Relaxed structures from a DFT study of the etch step *Al + *F → AlF(g) (the Al is an adatom, and takes F from the terrace) on NiAl(110) with 1.1 F per nm² on its terrace

They can include metastable forms and reference structures, such as a clean host or a free molecule. Learned potentials proposed many of the starting structures, and made any amorphous part.

A slab (Al33FNi32), relaxed in r2SCAN+rVV10 with the first 32 atoms held:
66
Lattice="11.4299 0 0 -5.7149 8.0822 0 0 0 20" pbc="T T F"
Al 1.429 0 6
Al 4.286 0 6
Al 7.144 0 6
Al 10.001 0 6
Ni 0 2.021 6
Ni 2.857 2.021 6
Ni 5.715 2.021 6
Ni 8.572 2.021 6
Al -1.429 4.041 6
Al 1.429 4.041 6
Al 4.286 4.041 6
Al 7.144 4.041 6
Ni -2.857 6.062 6
Ni 0 6.062 6
Ni 2.857 6.062 6
Ni 5.715 6.062 6
Ni 0 0 8.021
Ni 2.857 0 8.021
Ni 5.715 0 8.021
Ni 8.572 0 8.021
Al -1.429 2.021 8.021
Al 1.429 2.021 8.021
Al 4.286 2.021 8.021
Al 7.144 2.021 8.021
Ni -2.857 4.041 8.021
Ni 0 4.041 8.021
Ni 2.858 4.041 8.021
Ni 5.715 4.041 8.021
Al -4.286 6.062 8.021
Al -1.429 6.062 8.021
Al 1.429 6.062 8.021
Al 4.286 6.062 8.021
Al 4.285 0.002 10.021
Al 9.999 0.002 10.032
Ni -0.004 2.033 10.002
Ni 2.857 2.027 10.011
Ni 5.718 2.017 10.005
Ni 8.571 2.029 10.003
Al -1.431 4.04 10.035
Al 1.42 4.045 10.049
Al 4.294 4.035 10.04
Al 7.147 4.045 10.03
Ni -2.851 6.058 10.004
Ni -0.005 6.055 10.014
Al -4.283 8.074 10.013
Al 1.427 8.08 10.016
Ni 2.888 6.048 10.069
Ni 5.686 6.056 10.07
Ni 5.696 0.03 11.923
Ni 8.561 0.024 11.909
Ni 5.739 4.034 11.923
Ni 8.575 4.034 11.94
Ni -2.843 8.064 11.921
Ni 5.726 8.059 11.899
Ni -0.026 4.037 12.026
Ni 2.858 4.022 11.978
Al 1.424 1.937 12.069
Al 4.282 2.021 12.137
Al 7.146 2.026 12.135
Al 10.005 1.999 12.131
Al -4.257 6.052 12.12
Al -1.427 6.071 12.135
Al 1.406 6.143 12.065
Al 4.273 6.067 12.447
Al 1.462 4.052 13.833
F 4.401 6.106 14.128

A slab (Al33FNi32), relaxed in r2SCAN+rVV10 with the first 32 atoms held:
66
Lattice="11.4299 0 0 -5.7149 8.0822 0 0 0 20" pbc="T T F"
Al 1.429 0 6
Al 4.286 0 6
Al 7.144 0 6
Al 10.001 0 6
Ni 0 2.021 6
Ni 2.857 2.021 6
Ni 5.715 2.021 6
Ni 8.572 2.021 6
Al -1.429 4.041 6
Al 1.429 4.041 6
Al 4.286 4.041 6
Al 7.144 4.041 6
Ni -2.857 6.062 6
Ni 0 6.062 6
Ni 2.857 6.062 6
Ni 5.715 6.062 6
Ni 0 0 8.021
Ni 2.857 0 8.021
Ni 5.715 0 8.021
Ni 8.572 0 8.021
Al -1.429 2.021 8.021
Al 1.429 2.021 8.021
Al 4.286 2.021 8.021
Al 7.144 2.021 8.021
Ni -2.857 4.041 8.021
Ni 0 4.041 8.021
Ni 2.858 4.041 8.021
Ni 5.715 4.041 8.021
Al -4.286 6.062 8.021
Al -1.429 6.062 8.021
Al 1.429 6.062 8.021
Al 4.286 6.062 8.021
Al 1.43 0.003 10.016
Al 7.141 0.01 10.012
Al 10.004 -0.001 10.033
Ni 2.864 2.029 10.014
Ni 5.707 2.026 10.005
Al -1.435 4.048 10.04
Al 1.437 4.038 10.048
Al 4.288 4.043 10.034
Al 7.139 4.037 10.028
Ni 2.862 6.05 10.003
Ni -2.861 6.065 10.006
Ni 0.001 6.057 10.011
Ni 5.716 6.053 10.004
Al -1.428 8.081 10.02
Ni -0.029 2.034 10.067
Ni 8.601 2.028 10.07
Ni 5.7 0.022 11.921
Ni 8.56 0.027 11.899
Ni 5.711 4.051 11.938
Ni 8.548 4.051 11.919
Ni -2.839 8.055 11.922
Ni 5.729 8.059 11.91
Ni 2.883 4.049 12.024
Ni 0.004 4.062 11.979
Al 1.451 1.942 12.066
Al 4.283 2.013 12.135
Al 7.117 2.031 12.119
Al -1.423 6.062 12.137
Al 1.434 6.149 12.071
Al 4.28 6.086 12.13
Al 7.143 6.06 12.135
Al -1.418 2.019 12.444
Al 1.399 4.033 13.835
F 9.903 1.971 14.126

A slab (Al33FNi32), relaxed in r2SCAN+rVV10 with the first 32 atoms held:
66
Lattice="11.4299 0 0 -5.7149 8.0822 0 0 0 20" pbc="T T F"
Al 1.429 0 6
Al 4.286 0 6
Al 7.144 0 6
Al 10.001 0 6
Ni 0 2.021 6
Ni 2.857 2.021 6
Ni 5.715 2.021 6
Ni 8.572 2.021 6
Al -1.429 4.041 6
Al 1.429 4.041 6
Al 4.286 4.041 6
Al 7.144 4.041 6
Ni -2.857 6.062 6
Ni 0 6.062 6
Ni 2.857 6.062 6
Ni 5.715 6.062 6
Ni 0 0 8.021
Ni 2.857 0 8.021
Ni 5.715 0 8.021
Ni 8.572 0 8.021
Al -1.429 2.021 8.021
Al 1.429 2.021 8.021
Al 4.286 2.021 8.021
Al 7.144 2.021 8.021
Ni -2.857 4.041 8.021
Ni 0 4.041 8.021
Ni 2.858 4.041 8.021
Ni 5.715 4.041 8.021
Al -4.286 6.062 8.021
Al -1.429 6.062 8.021
Al 1.429 6.062 8.021
Al 4.286 6.062 8.021
Al 4.286 0.001 10.026
Al 7.144 0.009 10.033
Al 10.001 0.001 10.026
Ni -0.001 2.034 10.019
Ni 2.859 2.034 10.019
Ni 5.71 2.027 10.016
Ni 8.577 2.027 10.017
Al -1.429 4.042 10.047
Al 1.429 4.042 10.032
Al 4.286 4.042 10.047
Al 7.144 4.042 10.046
Ni -2.853 6.057 10.016
Ni 0.001 6.05 10.022
Ni 2.857 6.05 10.022
Ni 5.71 6.057 10.016
Al -4.286 8.075 10.032
Ni 5.694 0.03 11.934
Ni 8.593 0.03 11.934
Ni -2.836 8.057 11.933
Ni 5.693 8.057 11.933
Ni -2.858 4.043 11.953
Ni 0.027 4.045 12.011
Ni 2.831 4.045 12.011
Ni 5.715 4.043 11.953
Al 1.429 1.934 12.07
Al -1.413 2.028 12.145
Al 4.271 2.028 12.145
Al 7.144 2.03 12.136
Al -1.414 6.059 12.144
Al 4.272 6.059 12.144
Al 7.144 6.057 12.136
Al 1.429 6.152 12.082
Al 1.429 4.027 13.873
F 1.429 3.974 15.512

A slab (Al33FNi32, net moment 0.4 μB), relaxed in r2SCAN+rVV10 with the first 32 atoms held:
66
Lattice="11.4299 0 0 -5.7149 8.0822 0 0 0 22.5" pbc="T T F"
Al 1.429 0 6
Al 4.286 0 6
Al 7.144 0 6
Al 10.001 0 6
Ni 0 2.021 6
Ni 2.857 2.021 6
Ni 5.715 2.021 6
Ni 8.572 2.021 6
Al -1.429 4.041 6
Al 1.429 4.041 6
Al 4.286 4.041 6
Al 7.144 4.041 6
Ni -2.857 6.062 6
Ni 0 6.062 6
Ni 2.857 6.062 6
Ni 5.715 6.062 6
Ni 0 0 8.021
Ni 2.857 0 8.021
Ni 5.715 0 8.021
Ni 8.572 0 8.021
Al -1.429 2.021 8.021
Al 1.429 2.021 8.021
Al 4.286 2.021 8.021
Al 7.144 2.021 8.021
Ni -2.857 4.041 8.021
Ni 0 4.041 8.021
Ni 2.858 4.041 8.021
Ni 5.715 4.041 8.021
Al -4.286 6.062 8.021
Al -1.429 6.062 8.021
Al 1.429 6.062 8.021
Al 4.286 6.062 8.021
Al 1.43 0.002 10.016
Al 4.288 0 10.022
Al 7.141 0.012 10.012
Al 10.003 -0.001 10.036
Ni 2.863 2.028 10.01
Ni 5.708 2.028 10.005
Al -1.434 4.049 10.04
Al 1.437 4.038 10.045
Al 4.284 4.044 10.037
Al 7.14 4.039 10.032
Ni -2.858 6.066 10.006
Ni 0.003 6.058 10.01
Ni 2.858 6.051 10.001
Ni 5.714 6.053 10.003
Ni -0.029 2.034 10.069
Ni 8.602 2.028 10.069
Ni 5.705 0.025 11.923
Ni 8.554 0.029 11.9
Ni 5.705 4.054 11.939
Ni 8.557 4.052 11.924
Ni -5.698 8.06 11.909
Ni -2.838 8.056 11.921
Ni 2.869 4.05 12.026
Ni 0.008 4.065 11.979
Al 1.454 1.945 12.064
Al 4.282 2.018 12.135
Al 7.116 2.039 12.121
Al -1.421 6.063 12.139
Al 1.434 6.148 12.073
Al 4.278 6.084 12.128
Al 7.143 6.058 12.134
Al -1.415 2.029 12.442
Al 1.39 4.034 13.854
F 9.949 1.918 14.123

A slab (Al33FNi32), relaxed in r2SCAN+rVV10 with the first 32 atoms held:
66
Lattice="11.4299 0 0 -5.7149 8.0822 0 0 0 22.5" pbc="T T F"
Al 1.429 0 6
Al 4.286 0 6
Al 7.144 0 6
Al 10.001 0 6
Ni 0 2.021 6
Ni 2.857 2.021 6
Ni 5.715 2.021 6
Ni 8.572 2.021 6
Al -1.429 4.041 6
Al 1.429 4.041 6
Al 4.286 4.041 6
Al 7.144 4.041 6
Ni -2.857 6.062 6
Ni 0 6.062 6
Ni 2.857 6.062 6
Ni 5.715 6.062 6
Ni 0 0 8.021
Ni 2.857 0 8.021
Ni 5.715 0 8.021
Ni 8.572 0 8.021
Al -1.429 2.021 8.021
Al 1.429 2.021 8.021
Al 4.286 2.021 8.021
Al 7.144 2.021 8.021
Ni -2.857 4.041 8.021
Ni 0 4.041 8.021
Ni 2.858 4.041 8.021
Ni 5.715 4.041 8.021
Al -4.286 6.062 8.021
Al -1.429 6.062 8.021
Al 1.429 6.062 8.021
Al 4.286 6.062 8.021
Al 4.287 0 10.026
Al 7.144 0.008 10.032
Al 10.001 0 10.026
Ni 0 2.033 10.02
Ni 2.858 2.033 10.02
Ni 5.71 2.027 10.016
Ni 8.577 2.027 10.016
Al -1.429 4.041 10.047
Al 1.429 4.041 10.033
Al 4.286 4.041 10.047
Al 7.144 4.041 10.046
Ni 0 6.049 10.02
Ni 2.857 6.049 10.02
Ni -2.851 6.056 10.017
Ni 5.709 6.056 10.016
Al -4.286 8.074 10.033
Ni 5.695 0.029 11.934
Ni 8.593 0.028 11.933
Ni -2.835 8.054 11.933
Ni 5.692 8.054 11.933
Ni -2.856 4.041 11.953
Ni 0.027 4.041 12.012
Ni 2.83 4.041 12.012
Ni 5.713 4.041 11.953
Al 1.429 1.931 12.076
Al -1.414 2.025 12.145
Al 4.271 2.025 12.145
Al 7.144 2.029 12.135
Al -1.413 6.057 12.144
Al 4.271 6.057 12.144
Al 7.143 6.054 12.134
Al 1.429 6.15 12.077
Al 1.429 4.04 13.874
F 1.428 4.04 15.515
